Relaxed point defects in Ag2CdZn3Ga2S8 (P1)

Each is one defect in a periodic cell, named by the atoms that it adds and removes. Nearby atoms may have rearranged, and its site needn't be the most stable one. Unless it was free, the lattice is the bulk crystal's, which may come from another functional.

One interstitial Ag atom (Ag9Cd4Ga8S32Zn12, charge +1), loosely relaxed in r2SCAN:
65
Lattice="-6.4215 6.6469 7.9221 -6.4219 -6.6708 -7.9201 6.4132 -6.6933 7.9127" pbc="T T T"
S -4.229 -7.054 -3.946
Ag -3.361 -4.768 -3.85
S -7.119 -4.611 -3.813
Zn -6.465 -3.367 -1.967
Zn -3.264 -7.838 -1.944
S -4.115 -3.296 -1.829
S -0.965 -11.025 -0.111
Ag -6.353 -6.681 -0.137
S -7.379 -4.362 -0.103
S -0.971 -4.331 -0.103
S -3.866 -6.611 -0.007
Ga -3.239 -4.398 -0.02
Ag -12.763 0.014 0.051
S -3.911 -3.345 1.877
Cd -0.055 -10.044 2.015
Zn -3.232 -7.745 1.968
Cd -6.44 -3.358 1.994
Cd -0.011 -3.374 2.014
Zn -9.66 -1.132 1.961
Zn -3.246 -1.11 1.993
S -0.904 -7.669 2.096
S -7.337 -1 2.099
S -0.924 -1.018 2.106
S -4.163 -6.934 3.972
S 2.214 -6.928 3.973
Ga -0.088 -6.779 4.012
Ag -3.244 -4.556 4.036
Ag 3.174 -4.568 4.034
S -4.199 -0.28 3.974
Ga -6.488 -0.165 4.017
Ga -0.092 -0.126 4.012
Ag -3.24 2.076 4.043
S -7.136 -4.585 4.094
S -0.713 -4.605 4.103
S -7.09 2.044 4.101
S -0.903 -7.899 5.815
S -7.341 -1.231 5.829
S -0.919 -1.234 5.815
Zn -3.246 -7.818 5.946
Zn -3.256 -1.175 5.925
Zn -6.456 -3.378 5.956
Zn -0.037 -3.384 5.952
Zn -6.408 3.286 5.993
Zn 3.094 -7.743 6.054
S -4.124 -3.339 6.096
S 2.299 -3.339 6.094
S -4.091 3.367 6.073
S -0.974 -4.365 7.817
S -3.899 0.08 7.842
Ag 0.02 -6.713 7.859
S -3.861 -6.642 7.913
Ga -3.24 -4.426 7.893
Ga 3.19 -4.392 7.903
Ag -6.407 -0.032 7.863
Ga -3.225 2.282 7.88
S 2.523 -6.595 7.969
S -3.923 -3.336 9.794
S 2.558 -3.331 9.814
Zn -3.323 -1.007 9.778
S -3.902 3.301 9.792
Cd 0.055 -3.393 9.87
S -0.888 -0.963 10.003
Ag -2.156 -2.413 11.82
Ga -0.007 -0.051 11.936
S -0.878 -1.19 13.766

One interstitial Cd atom (Ag8Cd5Ga8S32Zn12, charge +2), loosely relaxed in r2SCAN:
65
Lattice="-6.4215 6.6469 7.9221 -6.4219 -6.6708 -7.9201 6.4132 -6.6933 7.9127" pbc="T T T"
S -4.235 -7.089 -3.95
Ag -3.414 -4.815 -3.839
S -7.101 -4.622 -3.813
Zn -6.473 -3.38 -1.97
Zn -3.268 -7.845 -1.936
S -4.096 -3.269 -1.839
S -0.944 -11.045 -0.124
Ag -6.374 -6.71 -0.114
S -7.363 -4.379 -0.097
S -0.967 -4.329 -0.108
S -3.882 -6.604 -0.008
Ga -3.23 -4.398 -0.014
Ag -12.768 -0.007 0.059
S -3.911 -3.343 1.874
Zn -9.668 -1.144 1.946
Cd -0.085 -10.056 2.014
Zn -3.216 -7.72 1.962
Cd -0.005 -3.383 2.016
Cd -6.436 -3.34 1.988
Zn -3.244 -1.114 2.026
S -0.886 -7.672 2.087
S -7.351 -0.988 2.094
S -0.928 -1.031 2.111
S 2.246 -6.955 3.977
S -4.154 -6.921 3.97
Ga -0.085 -6.8 4.01
Ga -6.407 -6.695 4.02
Ag 3.181 -4.571 4.037
Ag -3.219 -4.543 4.037
S -4.221 -0.257 3.977
Ga -6.51 -0.165 4.011
Ga -0.096 -0.142 4.016
S -7.135 -4.578 4.087
S -0.688 -4.625 4.102
S -7.097 2.092 4.086
Ag -3.218 2.073 4.051
S -0.893 -7.911 5.815
S -7.347 -1.223 5.827
S -0.924 -1.246 5.819
Zn -3.237 -7.801 5.946
Zn -0.031 -3.391 5.946
Zn -3.258 -1.177 5.901
Zn -6.451 -3.37 5.953
Zn -6.36 3.272 6.018
S -4.121 -3.337 6.098
S 2.305 -3.345 6.094
S -4.068 3.385 6.062
Zn 3.049 -7.68 6.159
S -0.973 -4.369 7.811
S -3.915 0.12 7.785
Ag 0.005 -6.719 7.853
S -3.87 -6.634 7.909
Ga -3.232 -4.426 7.886
Ga 3.217 -4.368 7.904
Ag -6.416 -0.029 7.855
Ga -3.209 2.311 7.875
S 2.501 -6.554 8.035
Zn -3.374 -0.946 9.692
Cd 0.141 -3.435 9.82
S -3.921 -3.304 9.796
S 2.613 -3.313 9.824
S -3.897 3.292 9.795
S -0.925 -1.035 10.058
Cd -2.268 -2.446 11.839
S -0.914 -1.217 13.731

One interstitial Cd atom (Ag8Cd5Ga8S32Zn12, charge +1, atomic moments summing to 0.7 μB), relaxed in r2SCAN:
65
Lattice="-6.4215 6.6469 7.9221 -6.4219 -6.6708 -7.9201 6.4132 -6.6933 7.9127" pbc="T T T"
S -4.224 -7.088 -3.949
Ag -3.407 -4.81 -3.832
S -7.114 -4.62 -3.815
Zn -6.489 -3.363 -1.97
Zn -3.244 -7.857 -1.944
S -4.144 -3.282 -1.784
S -0.97 -11.036 -0.118
Ag -6.336 -6.67 -0.129
S -7.389 -4.364 -0.107
S -0.974 -4.321 -0.109
S -3.851 -6.615 -0.017
Ga -3.243 -4.4 -0.002
Ag -12.725 0.025 0.073
S -3.905 -3.346 1.892
Cd -0.089 -10.041 2.007
Zn -3.232 -7.737 1.963
Cd -6.431 -3.365 1.983
Cd -0.01 -3.375 2.01
Zn -9.641 -1.14 1.951
Zn -3.23 -1.118 2.002
S -0.908 -7.654 2.099
S -7.325 -1.012 2.104
S -0.914 -1.017 2.105
S -4.167 -6.94 3.968
S 2.215 -6.908 3.974
Ga -0.092 -6.763 4.014
Ga -6.425 -6.706 4.022
Ag -3.241 -4.573 4.025
Ag 3.18 -4.555 4.031
S -4.161 -0.295 3.977
Ga -6.451 -0.191 4.024
Ga -0.089 -0.137 4.016
Ag -3.238 2.07 4.044
S -7.136 -4.577 4.091
S -0.721 -4.592 4.101
S -7.07 2.017 4.097
S -0.908 -7.891 5.812
S -7.329 -1.244 5.835
S -0.912 -1.229 5.829
Zn -3.248 -7.819 5.941
Zn -3.245 -1.192 5.924
Zn -6.451 -3.383 5.96
Zn -0.037 -3.381 5.95
Zn -6.404 3.294 5.988
Zn 3.087 -7.717 6.104
S -4.121 -3.35 6.062
S 2.296 -3.348 6.096
S -4.092 3.369 6.064
S -0.973 -4.352 7.817
S -3.914 0.09 7.816
Ag -0.001 -6.707 7.86
S -3.835 -6.646 7.91
Ga -3.245 -4.427 7.864
Ga 3.191 -4.388 7.907
Ag -6.422 -0.025 7.862
Ga -3.23 2.288 7.874
S 2.504 -6.584 7.997
S -3.969 -3.326 9.73
Zn -3.34 -0.989 9.735
S 2.568 -3.325 9.818
S -3.903 3.3 9.788
Cd 0.071 -3.393 9.871
S -0.883 -0.943 9.993
Cd -2.234 -2.451 11.842
S -0.852 -1.15 13.807

One interstitial Zn atom (Ag8Cd4Ga8S32Zn13, charge +2), loosely relaxed in r2SCAN:
65
Lattice="-6.4215 6.6469 7.9221 -6.4219 -6.6708 -7.9201 6.4132 -6.6933 7.9127" pbc="T T T"
S -4.229 -6.861 -4.08
S -7.137 -4.597 -3.821
Ag -3.245 -4.516 -3.845
Zn -3.26 -8.261 -2.626
Zn -6.454 -3.355 -1.979
S -4.125 -3.267 -1.826
Zn -1.664 -6.59 -0.586
S -0.993 -10.999 -0.083
S -1.024 -4.38 -0.145
S -7.316 -4.334 -0.09
S -3.861 -6.531 0.045
Ga -3.391 -4.247 0.066
Ag 0.53 -6.491 0.774
Zn -9.697 -1.047 1.856
Cd 0.012 -10.083 2.017
Zn -3.378 -7.742 2.04
Cd 0.015 -3.35 2.024
S -3.938 -3.246 1.975
Zn -3.257 -1.013 1.981
Cd -6.477 -3.337 2.05
S -7.36 -0.975 2.057
S -0.929 -1.019 2.052
S -0.998 -7.732 2.158
Ga -6.472 -0.052 3.906
S 2.222 -6.952 3.958
S -4.214 -6.909 4.016
S -0.752 -4.629 4.047
Ag 3.146 -4.573 3.981
S -4.204 -0.208 3.977
Ga -0.114 -0.105 3.955
Ag -3.24 2.155 4.022
Ga -0.066 -6.789 4.056
S -7.168 -4.613 4.118
Ag -3.278 -4.563 4.067
S -7.144 2.085 4.102
S -7.405 -1.295 5.679
S -0.916 -7.901 5.823
S -0.912 -1.227 5.763
Zn -3.256 -7.819 5.942
Zn -0.141 -3.405 5.91
Zn -3.263 -1.162 5.884
Zn -6.416 3.324 5.915
Zn 3.155 -7.779 5.955
Zn -6.42 -3.495 5.986
S 2.205 -3.44 6.067
S -4.131 -3.305 6.103
S -4.099 3.365 6.088
Ag -6.412 -6.701 7.848
Ag 0.048 -6.696 7.834
S -3.915 -6.599 7.849
S -0.992 -4.369 7.804
Ag -0.051 -0.062 7.814
S 2.54 -6.606 7.918
Ga -3.251 -4.403 7.907
Ga 3.17 -4.405 7.913
S -3.675 0.076 7.886
Ga -3.156 2.321 7.875
S -3.897 -3.342 9.814
S 2.492 -3.322 9.79
S -3.886 3.352 9.772
Cd -0.038 -3.377 9.9
Zn -3.172 -1.127 9.916
S -0.858 -0.995 10.029
Ga -0.075 -0.115 11.962
S -0.925 -1.244 13.745

One interstitial Zn atom (Ag8Cd4Ga8S32Zn13, charge +1, atomic moments summing to 0.6 μB), loosely relaxed in r2SCAN:
65
Lattice="-6.4215 6.6469 7.9221 -6.4219 -6.6708 -7.9201 6.4132 -6.6933 7.9127" pbc="T T T"
S -4.223 -6.841 -4.107
S -7.14 -4.606 -3.815
Ag -3.234 -4.504 -3.824
Zn -3.267 -8.325 -2.727
Zn -6.465 -3.348 -1.974
S -4.142 -3.256 -1.823
Zn -1.603 -6.81 -0.468
S -0.969 -10.963 -0.106
S -1.049 -4.353 -0.143
S -7.332 -4.327 -0.09
S -3.894 -6.517 0.029
Ga -3.353 -4.263 0.045
Zn -9.697 -1.034 1.833
Cd -0.018 -10.051 2.025
Zn -3.345 -7.698 2.009
Cd -0.031 -3.381 1.974
Cd -6.485 -3.318 2.049
S -3.952 -3.247 1.956
Zn -3.25 -1.026 1.973
S -7.358 -0.944 1.986
S -0.928 -1.009 2.064
S -0.994 -7.738 2.361
S -4.192 -0.189 3.949
Ga -6.472 -0.06 3.856
S -4.201 -6.911 4.015
S 2.235 -6.918 4.003
Ag 3.153 -4.541 3.979
Ga -0.103 -0.108 3.961
Ag -3.242 2.182 4.019
S -7.161 -4.633 4.099
Ag -3.265 -4.561 4.052
S -0.734 -4.619 4.073
S -7.137 2.082 4.087
Ga -0.061 -6.786 4.173
S -7.456 -1.346 5.489
S -0.914 -1.197 5.775
S -0.922 -7.887 5.945
Zn -3.259 -7.819 5.947
Zn -6.436 -3.434 5.936
Zn -0.148 -3.369 5.911
Zn -3.266 -1.135 5.875
Zn -6.456 3.308 5.947
Zn 3.168 -7.785 5.965
S 2.187 -3.44 6.085
S -4.137 -3.285 6.089
S -4.12 3.368 6.095
S -3.936 -6.573 7.84
S -0.998 -4.317 7.807
Ag -0.041 -0.041 7.839
Ag -6.432 -6.677 7.858
Ag 0.091 -6.607 7.852
S 2.564 -6.582 7.918
Ga -3.259 -4.381 7.894
Ga 3.195 -4.382 7.915
S -3.613 0.062 7.901
Ga -3.174 2.319 7.882
Ag -5.838 -0.241 8.594
S -3.914 -3.358 9.815
S 2.499 -3.293 9.778
S -3.914 3.363 9.769
Cd -0.026 -3.367 9.913
Zn -3.202 -1.14 9.958
S -0.883 -1.001 10.038
Ga -0.064 -0.128 11.957
S -0.918 -1.239 13.749

One interstitial Ga atom (Ag8Cd4Ga9S32Zn12, charge +3), relaxed in r2SCAN:
65
Lattice="-6.4215 6.6469 7.9221 -6.4219 -6.6708 -7.9201 6.4132 -6.6933 7.9127" pbc="T T T"
Ag -6.325 -6.6 -7.779
S -4.151 -6.805 -3.94
Ag -3.278 -4.457 -3.888
S -7.123 -4.606 -3.814
Zn -3.264 -7.796 -1.976
Zn -6.515 -3.407 -1.948
S -4.13 -3.269 -1.789
S -0.952 -11.052 -0.172
Ag -6.362 -6.669 -0.193
S -7.38 -4.388 -0.053
S -0.974 -4.336 -0.09
S -3.891 -6.609 0.002
Ga -3.231 -4.407 0.03
S -3.896 -3.32 1.9
Cd -0.118 -10.083 1.991
Zn -3.215 -7.716 1.964
Cd -0.003 -3.393 2.025
Cd -6.418 -3.305 2.001
Zn -9.669 -1.095 1.994
S -0.88 -7.688 2.074
Zn -3.228 -1.086 2.057
S -7.351 -0.965 2.097
S -0.903 -1.034 2.137
S 2.308 -7.065 3.979
S -4.164 -6.914 3.971
Ga -0.094 -6.866 4.012
Ga -6.401 -6.678 4.024
Ag 3.175 -4.643 4.034
Ag -3.176 -4.547 4.042
S -4.226 -0.221 3.981
Ga -6.513 -0.142 4.012
Ga -0.051 -0.102 4.023
S -0.641 -4.681 4.095
S -7.144 -4.582 4.08
S -7.105 2.132 4.082
Ag -3.233 2.104 4.06
S -0.898 -7.928 5.835
S -0.9 -1.256 5.795
S -7.347 -1.212 5.818
Zn -3.242 -7.797 5.946
Zn -0.008 -3.401 5.918
Zn -6.432 -3.347 5.933
Zn -3.237 -1.156 5.876
S 2.322 -3.314 6.043
Zn -6.368 3.235 6.035
S -4.106 -3.318 6.085
S -4.084 3.403 6.08
Zn 2.951 -7.71 6.275
S -3.932 0.166 7.739
S -0.971 -4.361 7.781
Ag -6.428 -0.03 7.846
Ag -0.008 -6.712 7.852
S -3.872 -6.634 7.907
Ga -3.227 -4.433 7.856
Ga 3.208 -4.327 7.875
Ga -3.227 2.356 7.91
S 2.481 -6.507 8.086
Zn -3.444 -0.967 9.582
Cd 0.157 -3.506 9.802
S -3.937 -3.277 9.759
S 2.615 -3.297 9.812
S -3.898 3.329 9.845
S -1.034 -1.163 10.161
Ga -2.288 -2.205 11.844
S -1.039 -1.31 13.635

One interstitial Ga atom (Ag8Cd4Ga9S32Zn12, charge +1), relaxed in r2SCAN:
65
Lattice="-6.4215 6.6469 7.9221 -6.4219 -6.6708 -7.9201 6.4132 -6.6933 7.9127" pbc="T T T"
Ga -5.226 -5.602 -5.979
Ag -3.273 -4.578 -3.957
S -4.194 -7.01 -3.869
S -7.142 -4.58 -3.77
Zn -3.214 -7.84 -1.867
Zn -6.43 -3.352 -1.925
S -4.1 -3.329 -1.849
S -0.97 -11.023 -0.066
S -7.386 -4.321 -0.076
S -0.966 -4.314 -0.091
Ag -6.375 -6.647 -0.022
S -3.882 -6.598 0.007
Ga -3.233 -4.392 -0.025
S -3.91 -3.345 1.877
Cd -0.16 -9.818 2.045
Zn -3.288 -7.734 1.978
Cd -6.431 -3.387 2.047
Cd -0.028 -3.385 2.034
Zn -9.579 -1.201 2.016
Zn -3.283 -1.101 1.991
S -0.956 -7.502 2.111
S -7.293 -1.005 2.126
S -0.939 -1.022 2.17
S -4.189 -6.925 3.982
S 2.235 -6.935 3.987
Ga -0.047 -6.728 4.047
Ag -3.232 -4.566 4.021
Ag 3.172 -4.572 4.047
S -4.19 -0.267 3.995
Ga -6.477 -0.115 4.048
Ag -3.257 2.094 4.045
S -7.14 -4.614 4.134
Ga -0.127 -0.136 4.133
S -7.154 2.051 4.115
S -0.704 -4.565 4.153
S -0.89 -7.894 5.809
Zn -3.222 -7.883 5.872
S -7.307 -1.237 5.852
S -0.934 -1.225 5.913
Zn 3.135 -7.832 5.964
Zn -6.451 -3.399 5.98
Zn -0.003 -3.363 6
Zn -3.285 -1.14 5.976
Zn -6.458 3.279 5.956
S -4.111 -3.328 6.069
S 2.326 -3.33 6.109
S -4.125 3.35 6.089
Ag -6.36 0.007 7.844
Ag 0.04 -6.726 7.864
S -3.796 -6.648 7.88
S 2.548 -6.637 7.929
Ga -3.179 -4.364 7.852
S -0.929 -4.367 7.855
Ga 3.167 -4.424 7.92
S -3.87 0.072 7.924
Ga -3.229 2.274 7.887
S -3.91 -3.251 9.758
S 2.528 -3.33 9.816
S -3.918 3.295 9.806
Zn -3.187 -0.999 9.904
Cd -0.007 -3.367 9.975
S -0.876 -0.993 10.033
Ga -0.055 -0.106 11.943
S -0.94 -1.27 13.688
Ag -0.043 -0.14 15.681

One interstitial Ga atom (Ag8Cd4Ga9S32Zn12, charge +2, atomic moments summing to 0.8 μB), loosely relaxed in r2SCAN:
65
Lattice="-6.4215 6.6469 7.9221 -6.4219 -6.6708 -7.9201 6.4132 -6.6933 7.9127" pbc="T T T"
S -4.183 -6.912 -3.939
Ag -3.318 -4.593 -3.878
S -7.116 -4.596 -3.812
Zn -3.265 -7.812 -1.958
Zn -6.497 -3.379 -1.95
S -4.138 -3.27 -1.78
S -0.958 -11.043 -0.142
Ag -6.39 -6.71 -0.062
S -7.383 -4.382 -0.076
S -0.978 -4.323 -0.095
S -3.892 -6.603 -0.001
Ga -3.243 -4.396 0.017
Ag -12.776 -0.005 0.023
S -3.902 -3.32 1.898
Cd -0.097 -10.054 1.999
Zn -3.221 -7.72 1.96
Cd -0.01 -3.367 2.018
Cd -6.428 -3.318 1.988
Zn -9.665 -1.102 1.98
Zn -3.218 -1.091 2.028
S -0.893 -7.666 2.087
S -7.343 -0.97 2.101
S -0.899 -1.004 2.117
S 2.254 -6.968 3.976
S -4.161 -6.924 3.971
Ga -0.087 -6.803 4.011
Ga -6.406 -6.676 4.028
Ag -3.208 -4.557 4.028
Ag 3.167 -4.582 4.025
Ga -6.485 -0.153 4.019
S -4.2 -0.248 3.978
Ga -0.064 -0.101 4.022
Ag -3.23 2.092 4.045
S -7.143 -4.567 4.083
S -0.681 -4.623 4.099
S -7.072 2.098 4.091
S -0.898 -7.903 5.823
S -7.343 -1.21 5.829
S -0.898 -1.22 5.821
Zn -3.24 -7.8 5.949
Zn -0.028 -3.374 5.937
Zn -3.236 -1.164 5.9
Zn -6.451 -3.353 5.951
Zn -6.374 3.268 6.024
S -4.12 -3.321 6.06
S 2.306 -3.317 6.065
S -4.078 3.391 6.069
Zn 3.003 -7.709 6.167
Ga -3.247 -4.426 7.843
S -0.982 -4.356 7.791
S -3.915 0.121 7.794
Ag 0.001 -6.702 7.856
S -3.874 -6.636 7.908
Ga 3.201 -4.349 7.881
Ag -6.418 -0.017 7.86
Ga -3.229 2.322 7.891
S 2.501 -6.541 8.033
S -3.951 -3.311 9.731
Zn -3.414 -0.998 9.684
Cd 0.122 -3.459 9.82
S 2.597 -3.306 9.81
S -3.902 3.328 9.809
S -0.973 -1.073 10.108
Ga -2.221 -2.335 11.856
S -0.948 -1.228 13.709

S in place of one Ag atom (Ag7Cd4Ga8S33Zn12, charge +3), loosely relaxed in r2SCAN:
64
Lattice="-6.4215 6.6469 7.9221 -6.4219 -6.6708 -7.9201 6.4132 -6.6933 7.9127" pbc="T T T"
Ag -3.199 -4.533 -3.864
S -4.166 -6.88 -3.831
S -7.154 -4.609 -3.755
Zn -3.263 -7.815 -1.876
Zn -6.42 -3.348 -1.934
S -4.104 -3.306 -1.839
S -0.777 -11.131 -0.086
Ag -6.405 -6.676 -0.064
S -7.357 -4.322 -0.081
S -0.959 -4.329 -0.12
S -3.894 -6.579 -0.011
Ga -3.222 -4.378 -0.033
Ag -6.396 -0.084 -0.039
Zn -3.244 -7.751 1.877
S -3.869 -3.334 1.887
Cd -0.073 -3.356 1.992
Cd -6.383 -3.335 2.001
Zn -3.273 -1.096 2.015
S -0.915 -7.671 2.059
S -7.366 -0.989 2.142
Cd 0.05 -9.965 2.211
S -0.925 -0.964 2.245
Zn -9.555 -1.436 2.474
S -4.165 -6.913 3.865
S 2.236 -6.926 3.954
Ga -0.048 -6.771 3.964
Ag -3.188 -4.581 4.011
Ag 3.175 -4.583 4.048
S -4.198 -0.242 3.975
S -7.134 -4.631 4.059
S -0.684 -4.604 4.09
Ga -6.484 -0.114 4.066
Ga -0.031 -0.089 4.141
S -7.115 2.062 4.104
Ag -3.27 2.112 4.062
Zn -3.128 -8.196 5.416
S -0.913 -7.89 5.779
Zn -6.357 -3.351 5.784
Zn 3.143 -7.843 5.888
S -7.338 -1.269 5.86
S -0.909 -1.252 5.871
Zn -3.249 -1.059 5.946
Zn -6.483 3.303 5.946
Zn -0.059 -3.431 5.982
S -4.078 -3.26 6.004
S 2.324 -3.357 6.113
S -4.155 3.313 6.126
S -1.061 -4.46 7.816
Ag -6.365 -0.013 7.849
S 2.55 -6.706 7.903
S -6.415 -6.418 7.903
S -4.424 -6.353 7.923
Ga 3.039 -4.515 7.909
Ga -3.299 -4.152 7.897
S -3.87 0.078 7.904
Ga -3.182 2.26 7.907
S 2.568 -3.372 9.782
S -3.965 3.245 9.811
Cd -0.017 -3.444 9.896
S -3.888 -3.276 9.858
Zn -3.229 -1.02 9.873
S -0.897 -1.059 9.955
Ga -0.033 -0.12 11.812
S -0.926 -1.23 13.583

S in place of one Ag atom (Ag7Cd4Ga8S33Zn12, charge +1), loosely relaxed in r2SCAN:
64
Lattice="-6.4215 6.6469 7.9221 -6.4219 -6.6708 -7.9201 6.4132 -6.6933 7.9127" pbc="T T T"
S -4.17 -6.882 -3.904
Ag -3.24 -4.505 -3.882
S -7.112 -4.561 -3.809
Zn -6.426 -3.344 -1.953
Zn -3.261 -7.791 -1.929
S -4.086 -3.262 -1.826
S -1.015 -11.015 -0.123
S -7.362 -4.34 -0.095
S -0.965 -4.308 -0.118
S -3.891 -6.58 -0.001
Ga -3.233 -4.375 -0.026
S -10.383 -0.031 0.008
Zn -3.241 -7.74 1.946
S -3.863 -3.285 1.874
Zn -3.245 -1.028 1.935
Cd -0.101 -10.025 1.957
Cd -0.014 -3.413 2.018
Cd -6.396 -3.334 1.997
S -0.912 -7.642 2.106
S -7.349 -0.982 2.096
Zn -9.632 -1.254 2.167
S -0.843 -0.991 2.163
S -4.177 -6.904 3.947
S 2.233 -6.941 3.99
Ga -0.063 -6.776 4.02
Ag -3.243 -4.531 4.033
S -4.192 -0.263 3.96
Ga -6.49 -0.098 4.016
Ag -3.221 2.092 3.968
S -7.132 -4.575 4.073
S -0.717 -4.604 4.122
Ag 3.18 -4.581 4.104
Ga -0.027 -0.046 4.084
S -7.133 2.077 4.074
Zn -3.224 -7.993 5.753
S -0.918 -7.887 5.829
S -7.339 -1.192 5.819
S -0.932 -1.206 5.82
Zn -6.434 3.261 5.927
Zn 3.164 -7.765 5.993
Zn -6.527 -3.358 5.975
Zn -0.079 -3.377 5.981
Zn -3.289 -1.131 5.951
S -4.178 -3.309 6.055
S 2.257 -3.284 6.091
S -4.103 3.281 6.063
S -1.09 -4.405 7.808
Ag 0.037 -6.7 7.865
S 2.54 -6.574 7.911
Ga -3.363 -4.331 7.891
Ga 3.18 -4.334 7.891
Ag -6.386 -0.017 7.868
S -3.875 0.048 7.92
Ag 0.012 -0.043 7.872
Ga -3.204 2.246 7.897
S -5.983 6.095 7.927
S -3.976 -3.34 9.82
S 2.476 -3.302 9.794
S -3.904 3.251 9.824
Cd -0.056 -3.389 9.882
Zn -3.263 -1.098 9.899
S -0.926 -1.012 10.033
Ga -0.037 -0.054 11.882
S -0.823 -1.221 13.702

S in place of one Ag atom (Ag7Cd4Ga8S33Zn12, charge +2, atomic moments summing to 0.7 μB), loosely relaxed in r2SCAN:
64
Lattice="-6.4215 6.6469 7.9221 -6.4219 -6.6708 -7.9201 6.4132 -6.6933 7.9127" pbc="T T T"
Ag -3.226 -4.548 -3.879
S -4.207 -6.896 -3.826
S -7.163 -4.621 -3.758
Zn -3.256 -7.818 -1.893
Zn -6.444 -3.375 -1.932
S -4.125 -3.325 -1.838
S -0.775 -11.04 -0.056
Ag -6.375 -6.658 -0.09
S -0.98 -4.356 -0.102
S -7.389 -4.33 -0.074
S -3.88 -6.602 -0.002
Ga -3.243 -4.392 -0.024
Ag -6.37 -0.049 -0.042
Zn -3.241 -7.766 1.909
S -3.902 -3.346 1.888
Cd -6.422 -3.376 2.028
Cd -0.088 -3.34 1.999
Zn -3.228 -1.121 2.02
S -0.91 -7.686 2.082
S -7.38 -1.013 2.107
Cd 0.078 -9.985 2.223
S -0.917 -0.976 2.166
Zn -9.617 -1.34 2.383
S -4.198 -6.924 3.886
S 2.211 -6.92 3.971
Ga -0.072 -6.76 3.985
Ag -3.21 -4.581 4.019
Ag 3.174 -4.576 4.035
S -4.208 -0.258 3.962
Ga -6.493 -0.123 4.021
S -7.136 -4.643 4.107
S -0.697 -4.593 4.108
Ga -0.086 -0.128 4.079
S -7.128 2.046 4.078
Ag -3.275 2.1 4.062
Zn -3.158 -8.14 5.487
S -0.917 -7.9 5.799
Zn -6.374 -3.343 5.843
S -7.33 -1.249 5.834
Zn 3.14 -7.861 5.889
S -0.904 -1.247 5.868
Zn -3.244 -1.063 5.94
Zn -6.506 3.247 5.947
Zn -0.035 -3.412 5.986
S -4.076 -3.254 6.018
S 2.345 -3.356 6.113
S -4.169 3.316 6.117
S -6.229 -6.284 7.675
S -1.03 -4.427 7.825
S 2.572 -6.7 7.905
Ga 3.086 -4.51 7.914
Ga -3.278 -4.186 7.896
Ag -6.374 -0.036 7.858
S -3.878 0.072 7.908
Ga -3.218 2.262 7.91
S -4.218 -6.366 8.046
S 2.571 -3.376 9.792
S -3.971 3.269 9.813
Cd -0.012 -3.398 9.909
S -3.859 -3.252 9.851
Zn -3.219 -1.008 9.894
S -0.888 -1.019 9.939
Ga -0.078 -0.152 11.853
S -0.959 -1.318 13.58

S in place of one Cd atom (Ag8Cd3Ga8S33Zn12, charge +2), loosely relaxed in r2SCAN:
64
Lattice="-6.4215 6.6469 7.9221 -6.4219 -6.6708 -7.9201 6.4132 -6.6933 7.9127" pbc="T T T"
S -4.204 -6.955 -3.938
S -7.133 -4.574 -3.785
Ag -3.294 -4.606 -3.771
Zn -3.225 -7.793 -1.965
Zn -6.463 -3.347 -1.904
S -4.132 -3.299 -1.787
S -0.925 -11.07 -0.134
Ag -6.372 -6.675 -0.091
S -7.4 -4.388 -0.059
S -0.957 -4.365 -0.088
Ag -12.769 -0.093 -0.077
S -3.872 -6.619 -0.006
Ga -3.228 -4.395 0.003
Zn -3.21 -7.785 1.93
S -3.881 -3.332 1.907
Cd -0.113 -10.033 2.007
Cd -0.054 -3.365 2.046
Cd -6.405 -3.328 1.999
Zn -9.66 -1.111 1.996
Zn -3.245 -1.076 1.981
S -0.891 -7.638 2.119
S -7.329 -0.98 2.088
S -0.91 -0.979 2.093
S -4.142 -6.996 3.959
S 2.251 -6.946 3.964
Ga -0.048 -6.784 4.046
S -7.131 -4.714 4.015
Ag -3.254 -4.608 4.028
Ag 3.17 -4.568 4.009
S -4.191 -0.241 3.976
Ga -6.485 -0.101 4.006
Ga -0.068 -0.093 3.997
Ag -3.214 2.138 3.998
S -7.234 2.041 4.131
S -0.713 -4.608 4.188
S -7.309 -1.269 5.787
S -0.909 -1.209 5.815
S -0.876 -7.852 5.89
Zn -6.464 -3.44 5.896
Zn 0.091 -3.286 5.882
Zn -3.268 -1.151 5.926
Zn -3.227 -7.864 5.951
Zn 3.154 -7.831 5.955
Zn -6.44 3.234 5.951
S -4.104 -3.343 6.084
S 2.372 -3.32 6.089
S -4.104 3.336 6.089
Ag -6.391 -0.075 7.836
S -3.829 -6.626 7.913
Ag 0.007 -6.552 7.914
S 2.529 -6.628 7.903
Ga 3.227 -4.448 7.882
S -3.873 0.04 7.895
Ga -3.257 2.269 7.92
Ga -3.42 -4.397 7.96
S -0.954 -4.106 8.006
S -0.208 -3.147 9.7
S 2.607 -3.37 9.795
Zn -3.469 -1.151 9.833
S -3.93 3.325 9.811
S -3.98 -3.397 9.881
S -0.921 -1.186 9.884
Ga 0.035 -0.169 12.004
S -0.907 -1.291 13.703
